Relaxed structures from a DFT study of interstitial H in amorphous In-Ga-Zn oxide (In:Ga:Zn = 1:4:1)

They can include metastable forms and reference structures, such as a clean host or a free molecule. Learned potentials proposed many of the starting structures, and made any amorphous part.

A periodic cell (Ga48HIn12O102Zn12, charge -1), relaxed in r2SCAN:
175
Lattice="12.8658 0 0 0 12.8658 0 0 0 12.8658" pbc="T T T"
O 10.221 1.592 0.093
O 4.714 6.349 0.054
O 12.474 3.566 0.365
Ga 9.704 6.739 0.399
O 7.348 1.863 0.517
Ga 8.727 0.621 0.646
O 1.727 6.852 0.559
Zn 7.9 10.036 0.592
In 6.581 7.134 0.674
Ga 4.142 11.234 0.74
O 4.266 0.438 0.771
Ga 7.942 3.84 0.778
Zn 4.674 4.518 0.796
O 11.49 6.966 0.827
O 9.589 4.84 0.902
O 0.211 9.218 0.893
O 2.26 11.627 1.029
Ga 11.503 2.252 1.261
Zn 12.03 5.177 1.29
In 2.008 0.827 1.382
Ga 5.713 1.471 1.437
O 6.667 5.144 1.508
O 6.482 9.032 1.502
O 12.75 0.965 1.668
O 3.065 4.525 1.904
O 9.264 10.005 1.953
Ga 1.932 5.926 2.113
O 9.054 7.015 2.246
O 5.287 3.024 2.318
O 9.311 0.298 2.382
O 4.254 10.494 2.424
O 11.805 11.273 2.476
Ga 12.538 9.527 2.562
O 8.135 3.35 2.681
Ga 9.981 11.491 2.689
O 10.993 3.094 2.798
O 0.361 5.312 2.787
O 6.413 0.512 2.871
O 2.489 2.03 2.935
In 9.423 5.044 3.085
O 2.874 7.196 3.118
Ga 9.503 8.551 3.104
Ga 5.636 9.473 3.064
Zn 2.539 10.952 3.12
Ga 12.713 12.706 3.118
Ga 3.703 3.423 3.296
Ga 6.491 4.241 3.35
O 1.215 9.659 3.536
O 11.26 8.742 3.628
O 1.586 12.595 3.558
O 5.667 7.749 3.825
In 8.14 1.505 3.876
O 4.829 4.857 4.013
Ga 4.287 6.544 4.109
O 7.583 5.545 4.333
O 6.276 10.739 4.264
Ga 11.328 2.294 4.418
O 11.713 0.445 4.516
Ga 2.687 0.995 4.527
Ga 2.007 8.234 4.453
O 8.264 8.793 4.486
O 9.75 11.092 4.477
Ga 5.811 12.622 4.504
O 10.636 5.62 4.593
In 12.759 5.402 4.85
O 0.411 7.429 4.782
O 3.832 12.297 4.786
O 3.844 2.473 4.926
O 6.804 2.982 4.938
Ga 7.224 7.299 4.985
Ga 7.982 10.689 5.006
O 7.737 12.674 5.139
O 9.68 2.209 5.197
O 3.321 9.345 5.203
O 12.547 3.277 5.308
Ga 12.038 8.713 5.431
Ga 11.046 11.849 5.549
Ga 5.434 1.908 5.721
O 3.396 6.886 5.696
O 12.281 10.557 5.771
O 1.732 4.856 5.931
Zn 7.627 4.379 6.064
Ga 3.482 10.994 6.054
O 1.752 1.446 6.15
Ga 1.152 3.197 6.416
Ga 10.182 6.035 6.372
O 8.474 6.847 6.519
O 6.123 7.673 6.471
O 10.695 8.055 6.502
Ga 4.41 8.354 6.514
O 1.805 11.492 6.67
O 11.943 5.744 6.928
O 8.114 10.592 6.871
Ga 9.772 2.604 7.026
O 9.338 4.384 7.013
O 0.528 8.593 7.004
Zn 8.348 12.688 7.013
Zn 9.084 8.85 7.093
O 4.806 10.177 7.064
H 5.909 12.626 7.124
O 10.354 12.557 7.057
Ga 2.644 5.994 7.222
O 6.427 5.086 7.415
Ga 1.9 0.274 7.54
O 5.142 2.354 7.513
Ga 0.544 10.344 7.47
O 8.32 1.655 7.651
Ga 7.166 6.772 7.887
Ga 12.65 7.153 7.871
O 11.256 2.047 7.966
O 6.298 12.561 8.018
O 3.471 4.546 8.086
O 3.728 7.573 8.053
O 0.959 3.265 8.28
Ga 5.27 4.062 8.335
In 6.468 10.349 8.333
O 3.555 12.68 8.271
O 7.662 8.59 8.533
Ga 11.517 12.832 8.45
O 1.351 6.389 8.556
O 12.05 10.918 8.575
O 0.518 0.373 8.71
Ga 4.997 1.064 8.909
Ga 12.115 3.268 9.018
O 1.914 10.057 8.997
Ga 2.519 3.532 9.289
O 11.632 7.718 9.32
Ga 8.014 1.669 9.444
Ga 2.992 8.579 9.366
O 11.128 4.697 9.59
O 7.836 6.314 9.573
Ga 3.174 11.374 9.563
O 3.505 2.068 9.735
O 6.361 2.412 9.739
O 4.359 9.943 9.793
O 5.206 4.764 10.101
O 10.932 0.076 10.201
O 9.262 2.778 10.165
O 8.108 0.049 10.253
In 8.962 4.788 10.312
In 11.911 9.711 10.286
O 6.909 10.427 10.412
Zn 1.629 6.171 10.508
Ga 11.494 6.283 10.454
O 5.211 0.091 10.57
In 8.256 8.26 10.572
O 12.5 2.337 10.667
O 3.154 7.353 10.745
O 9.844 9.78 10.675
In 0.479 0.242 10.83
Zn 9.532 11.653 10.795
O 1.944 4.229 10.886
Zn 4.96 6.477 10.856
O 2.474 12.208 11.039
Zn 10.589 1.777 11.082
Ga 6.008 3.51 11.187
O 9.884 6.422 11.347
O 6.086 8.012 11.344
O 0.628 8.706 11.274
Ga 6.754 12.103 11.265
Ga 5.29 9.678 11.395
In 3.735 1.186 11.641
O 0.021 6.058 11.565
O 12.653 11.353 11.589
Ga 0.767 3.258 11.88
O 7.527 4.291 11.873
O 1.69 1.632 12.289
In 1.413 10.369 12.412
O 4.853 2.891 12.456
O 3.563 9.634 12.512
O 5.702 11.112 12.577
O 8.305 11.885 12.635
O 8.374 8.02 12.715
Ga 0.142 7.602 12.767
Zn 3.296 7.709 12.769

A periodic cell (Ga48HIn12O102Zn12, charge -1), relaxed in HSE06:
175
Lattice="12.8658 0 0 0 12.8658 0 0 0 12.8658" pbc="T T T"
O 10.23 1.564 0.089
O 4.72 6.366 0.053
O 12.471 3.556 0.352
Ga 9.713 6.729 0.408
O 7.352 1.87 0.537
Ga 8.723 0.621 0.646
O 1.725 6.885 0.595
Zn 7.907 10.035 0.603
In 6.58 7.138 0.661
Ga 4.138 11.229 0.722
O 4.282 0.441 0.753
Ga 7.932 3.849 0.791
Zn 4.668 4.526 0.792
O 11.498 6.944 0.831
O 9.571 4.846 0.929
O 0.179 9.229 0.898
O 2.266 11.637 1.015
Ga 11.51 2.237 1.248
Zn 12.045 5.16 1.31
In 2.015 0.827 1.367
Ga 5.716 1.469 1.445
O 6.669 5.16 1.504
O 6.491 9.019 1.505
O 12.767 0.96 1.654
O 3.061 4.522 1.903
O 9.268 10.014 1.962
Ga 1.939 5.927 2.125
O 5.294 3.031 2.305
O 9.072 7.034 2.251
O 9.292 0.296 2.382
O 4.258 10.485 2.406
O 11.8 11.286 2.486
Ga 12.531 9.543 2.572
O 8.132 3.367 2.697
Ga 9.979 11.502 2.695
O 11.003 3.066 2.784
O 0.375 5.31 2.804
O 6.411 0.526 2.883
O 2.528 2.003 2.914
In 9.394 5.076 3.09
O 2.873 7.181 3.149
Ga 9.507 8.565 3.115
Ga 5.641 9.477 3.058
Zn 2.548 10.963 3.111
Ga 12.721 12.716 3.109
Ga 3.713 3.415 3.282
Ga 6.488 4.246 3.351
O 1.226 9.661 3.513
O 11.262 8.755 3.639
O 1.588 12.599 3.551
O 5.655 7.767 3.847
In 8.132 1.515 3.88
O 4.826 4.86 3.989
Ga 4.293 6.544 4.131
O 6.283 10.749 4.247
O 7.568 5.563 4.331
Ga 11.324 2.292 4.409
Ga 1.995 8.243 4.44
O 11.722 0.444 4.508
Ga 2.7 0.986 4.519
O 8.26 8.801 4.489
O 9.748 11.102 4.478
Ga 5.813 12.626 4.51
O 10.636 5.61 4.578
O 0.411 7.435 4.792
O 3.824 12.276 4.787
O 3.841 2.473 4.915
O 6.797 2.988 4.937
In 12.759 5.406 4.856
Ga 7.216 7.314 4.994
Ga 7.981 10.699 5.004
O 7.741 12.679 5.134
O 9.683 2.187 5.194
O 3.3 9.319 5.235
O 12.542 3.276 5.298
Ga 12.034 8.71 5.447
Ga 11.059 11.848 5.538
Ga 5.428 1.913 5.72
O 3.428 6.853 5.725
O 12.285 10.553 5.776
O 1.716 4.847 5.94
O 1.758 1.441 6.139
Zn 7.615 4.391 6.064
Ga 3.48 10.976 6.056
Ga 1.139 3.186 6.408
Ga 10.179 6.034 6.353
O 8.472 6.845 6.513
O 6.125 7.668 6.488
O 10.68 8.053 6.493
Ga 4.408 8.336 6.532
O 1.81 11.475 6.684
O 11.934 5.756 6.913
O 8.107 10.595 6.865
Ga 9.776 2.605 7.018
O 9.343 4.38 6.977
O 0.502 8.587 7.021
Zn 8.367 12.695 6.997
Zn 9.075 8.849 7.095
O 4.808 10.167 7.064
O 10.372 12.542 7.05
H 5.919 12.645 7.12
Ga 2.639 5.978 7.225
O 6.437 5.088 7.436
Ga 1.892 0.267 7.524
O 5.143 2.361 7.513
Ga 0.543 10.334 7.481
O 8.338 1.65 7.661
Ga 7.185 6.768 7.892
Ga 12.644 7.14 7.88
O 11.251 2.048 7.966
O 6.288 12.565 8.016
O 3.474 4.546 8.1
O 3.704 7.581 8.065
O 0.959 3.239 8.272
Ga 5.273 4.063 8.342
In 6.472 10.355 8.312
O 3.539 12.691 8.276
O 1.34 6.365 8.548
O 7.655 8.593 8.536
Ga 11.514 12.808 8.454
O 12.049 10.9 8.586
O 0.511 0.353 8.697
Ga 4.991 1.068 8.904
Ga 12.12 3.248 9.022
O 1.907 10.06 9.004
Ga 2.513 3.521 9.279
O 11.641 7.702 9.336
Ga 8.013 1.678 9.446
Ga 2.992 8.595 9.374
O 11.153 4.681 9.606
O 7.898 6.323 9.565
Ga 3.157 11.383 9.56
O 3.516 2.08 9.738
O 6.365 2.43 9.728
O 4.339 9.957 9.796
O 5.233 4.785 10.097
O 10.916 0.059 10.19
O 9.262 2.785 10.17
O 8.102 0.07 10.275
In 8.977 4.787 10.342
In 11.901 9.706 10.292
O 6.891 10.445 10.383
Zn 1.629 6.162 10.495
Ga 11.508 6.267 10.468
O 5.215 0.118 10.571
In 8.253 8.258 10.566
O 12.51 2.304 10.666
O 3.14 7.361 10.745
O 9.837 9.77 10.674
In 0.5 0.237 10.811
Zn 9.516 11.649 10.797
O 1.92 4.216 10.868
Zn 4.944 6.489 10.858
O 2.478 12.237 11.026
Zn 10.583 1.756 11.074
Ga 6.015 3.519 11.178
O 6.086 8.027 11.331
O 0.602 8.725 11.297
Ga 6.742 12.108 11.252
O 9.91 6.386 11.372
Ga 5.286 9.687 11.376
In 3.747 1.203 11.638
O 0.04 6.075 11.573
O 12.667 11.366 11.574
Ga 0.768 3.239 11.877
O 7.535 4.279 11.878
O 1.71 1.637 12.292
O 4.854 2.91 12.438
In 1.387 10.371 12.434
O 3.544 9.647 12.503
O 5.694 11.107 12.558
O 8.289 11.887 12.64
O 8.371 7.989 12.701
Ga 0.138 7.605 12.781
Zn 3.288 7.718 12.765

A periodic cell (Ga48HIn12O102Zn12, charge -1), relaxed in r2SCAN:
175
Lattice="12.8658 0 0 0 12.8658 0 0 0 12.8658" pbc="T T T"
O 10.325 1.553 0.099
O 4.72 6.367 0.073
O 7.462 1.967 0.395
O 12.533 3.521 0.411
Ga 9.753 6.733 0.357
O 1.754 6.863 0.609
In 6.634 7.11 0.589
Zn 7.924 10.067 0.617
O 4.285 0.484 0.705
Ga 8.77 0.658 0.657
Ga 8.008 3.876 0.745
Zn 4.699 4.544 0.812
O 11.527 6.969 0.841
Ga 4.153 11.284 0.763
O 9.665 4.837 0.887
O 0.228 9.242 0.953
O 2.279 11.669 1.09
Ga 5.784 1.554 1.271
Ga 11.575 2.192 1.318
Zn 12.06 5.158 1.269
In 2.099 0.9 1.48
O 6.7 5.156 1.486
O 6.527 8.985 1.465
O 12.845 0.952 1.836
O 3.111 4.504 1.938
O 9.271 10.056 2.018
Ga 1.957 5.898 2.143
O 9.078 6.996 2.195
O 5.358 3.019 2.308
O 9.448 0.405 2.379
O 4.251 10.424 2.427
O 6.69 0.509 2.566
Ga 12.523 9.541 2.612
O 11.82 11.301 2.64
O 8.177 3.387 2.652
Ga 9.993 11.564 2.719
O 11.025 3.078 2.827
O 0.373 5.295 2.794
H 4.309 0.069 3.034
Ga 9.517 8.518 3.042
Ga 5.636 9.381 2.992
O 2.433 2.094 3.116
In 9.489 5.036 3.069
Zn 2.509 10.866 3.052
O 2.86 7.186 3.174
Ga 3.791 3.365 3.318
Ga 6.535 4.281 3.326
Ga 12.84 12.679 3.292
O 1.184 9.656 3.609
O 11.215 8.789 3.667
O 1.736 12.527 3.697
In 8.123 1.544 3.809
O 5.66 7.729 3.848
Ga 5.57 12.499 3.917
O 4.851 4.836 4.041
O 6.376 10.77 4.033
Ga 4.274 6.517 4.14
O 7.626 5.569 4.29
Ga 11.335 2.256 4.438
Ga 1.996 8.234 4.522
O 8.284 8.72 4.453
O 9.445 11.478 4.506
Ga 2.884 0.92 4.609
O 10.659 5.658 4.59
O 11.789 0.434 4.65
O 4.221 2.239 4.815
O 0.38 7.43 4.786
O 6.915 3.099 4.93
In 12.781 5.388 4.858
Ga 7.227 7.25 4.996
Ga 7.926 10.488 4.952
O 9.667 2.076 5.186
O 6.782 0.446 5.253
O 3.312 9.353 5.267
O 4.074 12.434 5.311
O 12.508 3.272 5.366
Ga 11.996 8.705 5.463
Ga 10.9 11.905 5.623
O 3.392 6.865 5.734
Ga 5.734 1.969 5.794
O 12.111 10.572 5.796
O 1.769 4.811 5.927
Zn 7.694 4.47 6.095
O 1.909 1.489 6.186
Ga 3.502 10.979 6.219
Ga 1.147 3.168 6.42
Ga 10.207 6.052 6.379
O 8.453 6.781 6.532
O 6.114 7.595 6.465
O 10.619 8.071 6.506
Ga 4.411 8.309 6.56
O 1.747 11.475 6.672
O 8.01 10.647 6.758
O 11.976 5.788 6.92
Ga 9.755 2.549 7.007
O 9.425 4.356 6.976
O 0.481 8.617 6.985
Zn 7.947 12.729 6.981
O 10.176 12.564 7.133
Ga 2.715 5.904 7.249
Zn 9.055 8.88 7.154
O 4.793 10.065 7.163
Ga 1.894 0.26 7.542
O 5.207 2.222 7.51
O 6.471 5.014 7.505
Ga 0.476 10.366 7.462
O 8.244 1.701 7.617
Ga 7.141 6.762 7.903
Ga 12.723 7.143 7.894
O 11.243 2.02 7.966
O 3.546 4.436 8.07
O 3.801 7.49 8.116
O 6.389 12.528 8.185
O 0.957 3.261 8.28
O 3.513 12.552 8.301
Ga 5.358 3.922 8.438
In 6.428 10.448 8.386
Ga 11.449 12.85 8.441
O 7.637 8.663 8.5
O 1.416 6.368 8.56
O 12.019 10.932 8.6
O 0.489 0.368 8.689
Ga 5.036 0.834 8.817
Ga 12.117 3.241 9.017
O 1.887 9.976 8.995
Ga 2.543 3.465 9.269
O 11.707 7.712 9.339
Ga 7.976 1.679 9.426
Ga 3.014 8.535 9.374
O 11.17 4.702 9.57
O 7.878 6.393 9.572
Ga 3.087 11.301 9.611
O 3.522 1.987 9.666
O 6.38 2.557 9.71
O 4.336 9.934 9.858
O 9.261 2.807 10.107
O 10.955 0.104 10.223
O 5.162 4.774 10.16
In 8.988 4.822 10.265
In 11.923 9.71 10.308
O 8.16 0.185 10.448
Zn 1.677 6.11 10.528
Ga 11.557 6.266 10.466
O 6.936 10.429 10.487
O 5.239 0.123 10.615
In 8.235 8.353 10.557
O 12.509 2.334 10.677
O 9.851 9.821 10.655
In 0.417 0.231 10.816
O 3.139 7.354 10.79
O 1.98 4.172 10.875
Zn 4.944 6.495 10.863
Zn 9.561 11.698 10.856
Zn 10.553 1.815 11.084
O 2.414 12.179 11.065
Ga 6.059 3.566 11.225
O 9.947 6.398 11.34
O 0.63 8.732 11.335
Ga 6.774 12.13 11.298
O 6.086 8.024 11.353
Ga 5.293 9.699 11.447
In 3.723 1.202 11.596
O 0.075 6.045 11.594
O 12.617 11.354 11.633
Ga 0.793 3.228 11.894
O 7.564 4.415 11.862
O 1.718 1.627 12.348
O 4.935 2.873 12.496
In 1.405 10.415 12.459
O 3.564 9.667 12.559
O 5.724 11.132 12.628
O 8.431 8.036 12.683
O 8.348 11.887 12.704
Ga 0.179 7.614 12.804
Zn 3.307 7.736 12.804

A periodic cell (Ga48HIn12O102Zn12, charge -1), relaxed in HSE06:
175
Lattice="12.8658 0 0 0 12.8658 0 0 0 12.8658" pbc="T T T"
O 10.334 1.532 0.1
O 4.725 6.382 0.073
O 7.466 1.973 0.42
O 12.529 3.516 0.392
Ga 9.761 6.722 0.365
O 1.751 6.898 0.645
In 6.632 7.116 0.578
Zn 7.929 10.072 0.627
O 4.302 0.486 0.695
Ga 8.771 0.66 0.656
Ga 7.998 3.885 0.758
Zn 4.695 4.552 0.812
O 11.535 6.954 0.84
Ga 4.155 11.279 0.751
O 9.649 4.841 0.914
O 0.198 9.259 0.952
O 2.288 11.678 1.075
Ga 5.786 1.557 1.279
Ga 11.585 2.184 1.306
Zn 12.078 5.148 1.282
In 2.109 0.898 1.462
O 6.701 5.174 1.486
O 6.541 8.974 1.47
O 12.86 0.948 1.816
O 3.108 4.507 1.938
O 9.277 10.06 2.023
Ga 1.964 5.902 2.154
O 9.098 7.014 2.2
O 5.362 3.031 2.297
O 9.419 0.395 2.381
O 4.253 10.402 2.404
O 6.68 0.536 2.592
Ga 12.521 9.556 2.617
O 11.817 11.312 2.645
O 8.172 3.408 2.668
Ga 9.992 11.57 2.723
O 11.031 3.053 2.814
O 0.385 5.297 2.808
H 4.303 0.031 3.023
Ga 5.643 9.381 2.988
Zn 2.518 10.88 3.035
O 2.459 2.073 3.093
In 9.462 5.068 3.072
Ga 9.524 8.53 3.053
O 2.861 7.171 3.202
Ga 3.796 3.359 3.304
Ga 6.53 4.292 3.327
Ga 12.842 12.692 3.278
O 1.2 9.653 3.579
O 11.222 8.798 3.673
O 1.73 12.527 3.691
In 8.114 1.565 3.81
O 5.651 7.744 3.869
Ga 5.574 12.502 3.924
O 4.845 4.835 4.025
O 6.384 10.775 4.021
Ga 4.281 6.516 4.161
O 7.611 5.585 4.29
Ga 11.327 2.257 4.431
Ga 1.988 8.242 4.507
O 8.281 8.725 4.454
O 9.455 11.465 4.508
O 11.789 0.435 4.635
Ga 2.886 0.91 4.596
O 10.659 5.647 4.577
O 4.223 2.227 4.802
O 0.383 7.438 4.801
O 6.908 3.108 4.932
In 12.78 5.394 4.861
Ga 7.929 10.491 4.947
Ga 7.22 7.263 5.006
O 9.664 2.061 5.182
O 6.774 0.459 5.257
O 3.297 9.325 5.295
O 4.062 12.413 5.3
O 12.502 3.272 5.356
Ga 11.993 8.705 5.477
Ga 10.913 11.905 5.612
Ga 5.727 1.98 5.793
O 3.423 6.833 5.761
O 12.116 10.569 5.804
O 1.755 4.802 5.932
Zn 7.686 4.481 6.097
O 1.905 1.482 6.168
Ga 3.498 10.96 6.216
Ga 1.134 3.158 6.409
Ga 10.204 6.05 6.362
O 8.453 6.777 6.527
O 6.119 7.595 6.484
O 10.605 8.07 6.496
Ga 4.409 8.292 6.579
O 8.001 10.648 6.75
O 1.752 11.456 6.682
O 9.429 4.348 6.944
O 11.966 5.799 6.905
Ga 9.757 2.547 7.001
O 0.457 8.613 7.006
Zn 7.927 12.739 6.983
O 10.191 12.553 7.122
Ga 2.709 5.888 7.249
Zn 9.051 8.884 7.158
O 4.79 10.056 7.166
Ga 1.884 0.251 7.518
O 5.219 2.228 7.512
O 6.481 5.02 7.524
Ga 0.474 10.358 7.477
O 8.265 1.693 7.637
Ga 7.163 6.759 7.911
Ga 12.716 7.131 7.902
O 11.236 2.02 7.97
O 3.55 4.435 8.079
O 3.776 7.5 8.129
O 6.373 12.519 8.185
O 0.962 3.229 8.27
O 3.494 12.57 8.304
Ga 5.363 3.926 8.447
In 6.428 10.447 8.369
Ga 11.44 12.835 8.438
O 1.404 6.339 8.548
O 7.635 8.666 8.504
O 12.018 10.917 8.615
O 0.477 0.349 8.664
Ga 5.027 0.835 8.811
Ga 12.128 3.22 9.02
O 1.884 9.985 9.002
Ga 2.542 3.454 9.259
Ga 7.984 1.694 9.44
O 11.716 7.693 9.356
Ga 3.016 8.556 9.384
O 11.199 4.682 9.586
O 7.931 6.404 9.569
Ga 3.074 11.317 9.609
O 3.543 2.001 9.673
O 6.393 2.576 9.709
O 4.32 9.952 9.861
O 9.265 2.817 10.13
O 10.946 0.093 10.213
O 5.181 4.791 10.159
In 8.999 4.824 10.297
In 11.91 9.702 10.315
O 8.15 0.191 10.449
Zn 1.679 6.105 10.512
Ga 11.574 6.246 10.479
O 6.923 10.435 10.464
O 5.239 0.139 10.612
In 8.223 8.363 10.554
O 12.53 2.298 10.677
O 9.844 9.812 10.658
In 0.418 0.213 10.782
O 3.127 7.364 10.79
O 1.96 4.163 10.854
Zn 4.927 6.506 10.867
Zn 9.551 11.696 10.863
O 2.402 12.208 11.05
Zn 10.56 1.802 11.083
Ga 6.062 3.577 11.221
O 6.082 8.038 11.347
Ga 6.764 12.13 11.278
O 9.977 6.353 11.366
O 0.609 8.752 11.351
Ga 5.286 9.707 11.433
In 3.737 1.219 11.597
O 0.097 6.065 11.601
O 12.621 11.361 11.622
Ga 0.804 3.209 11.892
O 7.567 4.408 11.87
O 1.758 1.647 12.361
O 4.941 2.887 12.488
O 3.549 9.681 12.546
In 1.383 10.422 12.471
O 5.721 11.128 12.612
O 8.426 8 12.666
O 8.341 11.893 12.702
Ga 0.178 7.622 12.814
Zn 3.3 7.745 12.8

A periodic cell (Ga48HIn12O102Zn12, charge -1), relaxed in r2SCAN:
175
Lattice="12.8658 0 0 0 12.8658 0 0 0 12.8658" pbc="T T T"
O 10.291 1.653 0.063
O 4.717 6.428 0.081
O 12.513 3.579 0.36
Ga 9.746 6.655 0.362
O 7.407 1.936 0.521
O 4.524 0.323 0.594
Ga 8.797 0.702 0.613
In 6.629 7.1 0.638
Zn 4.647 4.59 0.691
O 1.732 7.016 0.655
Zn 7.7 10.27 0.723
Ga 7.947 3.85 0.777
O 11.517 6.973 0.836
Ga 4.216 11.281 0.767
O 9.592 4.794 0.92
O 0.142 9.31 0.953
O 2.335 11.749 1.109
Ga 5.74 1.493 1.346
Ga 11.532 2.296 1.297
Zn 12.147 5.213 1.253
In 2.155 1.251 1.542
O 6.57 5.058 1.494
O 6.54 8.947 1.576
O 12.818 1.107 1.846
O 3.017 4.598 1.75
O 9.202 10.102 1.984
Ga 1.924 6.024 2.151
O 9.092 6.961 2.223
O 9.374 0.392 2.361
O 5.219 2.847 2.535
O 4.362 10.617 2.518
Ga 12.538 9.652 2.629
O 11.838 11.412 2.63
O 8.101 3.366 2.702
Ga 9.998 11.566 2.709
O 6.505 0.431 2.756
O 10.969 3.131 2.841
O 0.404 5.299 2.818
Ga 9.504 8.537 2.974
Ga 3.526 3.532 3.141
In 9.482 4.999 3.097
Ga 5.632 9.41 3.075
Zn 2.562 11.119 3.056
O 2.852 7.206 3.256
Ga 12.858 12.815 3.255
Ga 6.461 4.241 3.363
O 11.18 8.917 3.641
O 1.249 9.829 3.56
O 1.772 12.822 3.683
In 8.167 1.512 3.808
O 5.648 7.737 3.901
H 5.111 2.025 3.964
O 4.742 4.799 3.97
Ga 4.28 6.518 4.202
O 6.436 10.709 4.179
Ga 5.709 12.46 4.239
O 2.44 2.739 4.342
O 7.556 5.55 4.294
O 8.336 8.686 4.444
Ga 11.378 2.327 4.457
Ga 1.928 8.352 4.456
O 9.496 11.471 4.508
O 10.662 5.636 4.616
O 11.823 0.49 4.668
O 4.848 1.458 4.731
O 0.324 7.522 4.662
Ga 2.942 0.964 4.798
In 12.797 5.441 4.895
O 6.962 3.05 5.022
Ga 7.25 7.257 5.009
Ga 8.031 10.432 5.011
O 3.972 12.118 4.974
O 9.703 2.091 5.182
O 7.126 0.281 5.395
O 12.599 3.296 5.355
Ga 11.943 8.74 5.445
O 3.24 9.236 5.388
Ga 10.941 11.956 5.602
O 12.119 10.6 5.798
O 3.611 6.753 5.861
O 1.74 4.98 5.995
Ga 1.421 3.177 6.148
Zn 7.708 4.531 6.109
Ga 6.291 1.797 6.188
Ga 3.448 10.888 6.233
O 2.184 1.462 6.434
Ga 10.226 6.045 6.403
O 8.464 6.72 6.544
O 6.208 7.657 6.506
O 10.608 8.072 6.508
Ga 4.469 8.261 6.626
O 1.741 11.497 6.685
O 8.094 10.565 6.823
O 11.999 5.829 6.94
O 0.452 8.623 6.93
Ga 9.728 2.549 6.998
O 9.438 4.349 6.997
O 4.825 10.062 7.126
Zn 8.151 12.587 7.121
O 10.183 12.556 7.143
Ga 2.767 5.914 7.311
Zn 9.096 8.851 7.263
O 8.101 1.757 7.527
O 5.152 2.193 7.521
O 6.46 5.004 7.531
Ga 0.467 10.358 7.456
Ga 1.916 0.214 7.695
Ga 7.158 6.755 7.935
Ga 12.745 7.183 7.913
O 11.193 1.99 7.956
O 0.978 3.254 8.121
O 3.532 4.395 8.095
O 6.391 12.542 8.124
O 3.943 7.447 8.216
O 3.554 12.444 8.326
In 6.429 10.428 8.381
Ga 5.33 3.926 8.464
Ga 11.453 12.848 8.475
O 1.504 6.562 8.609
O 7.658 8.633 8.557
O 12.017 10.93 8.604
O 0.471 0.367 8.756
Ga 5.002 0.8 8.865
Ga 12.158 3.265 8.879
O 1.892 9.921 8.94
Ga 2.481 3.363 9.209
Ga 7.913 1.674 9.39
O 11.726 7.728 9.364
Ga 2.942 8.436 9.366
O 11.194 4.707 9.506
O 7.879 6.36 9.6
Ga 3.092 11.205 9.646
O 3.477 1.903 9.681
O 6.314 2.513 9.727
O 4.331 9.853 9.858
O 9.225 2.789 10.008
O 10.923 0.1 10.239
O 5.162 4.766 10.194
In 8.999 4.795 10.261
In 11.933 9.733 10.343
O 8.14 0.156 10.353
O 6.928 10.438 10.447
Ga 11.583 6.24 10.451
O 5.22 0.071 10.638
O 12.431 2.395 10.583
Zn 1.703 6.073 10.561
In 8.241 8.322 10.606
O 9.85 9.802 10.669
O 1.937 4.145 10.799
Zn 4.967 6.518 10.837
O 3.141 7.331 10.834
In 0.395 0.249 10.878
Zn 9.559 11.682 10.866
Zn 10.545 1.857 11.017
O 2.406 12.096 11.075
Ga 6.028 3.531 11.249
Ga 6.779 12.121 11.287
O 9.989 6.312 11.35
O 6.115 8.012 11.354
O 0.676 8.805 11.358
Ga 5.315 9.672 11.427
In 3.667 1.125 11.647
O 0.096 6.095 11.608
O 12.573 11.372 11.671
Ga 0.728 3.218 11.81
O 7.571 4.317 11.865
O 1.593 1.572 12.169
In 1.399 10.504 12.535
O 4.905 2.873 12.551
O 3.632 9.707 12.586
O 8.411 7.885 12.695
O 5.886 11.005 12.68
O 8.366 11.961 12.662
Ga 0.15 7.69 12.795
Zn 3.309 7.793 12.793
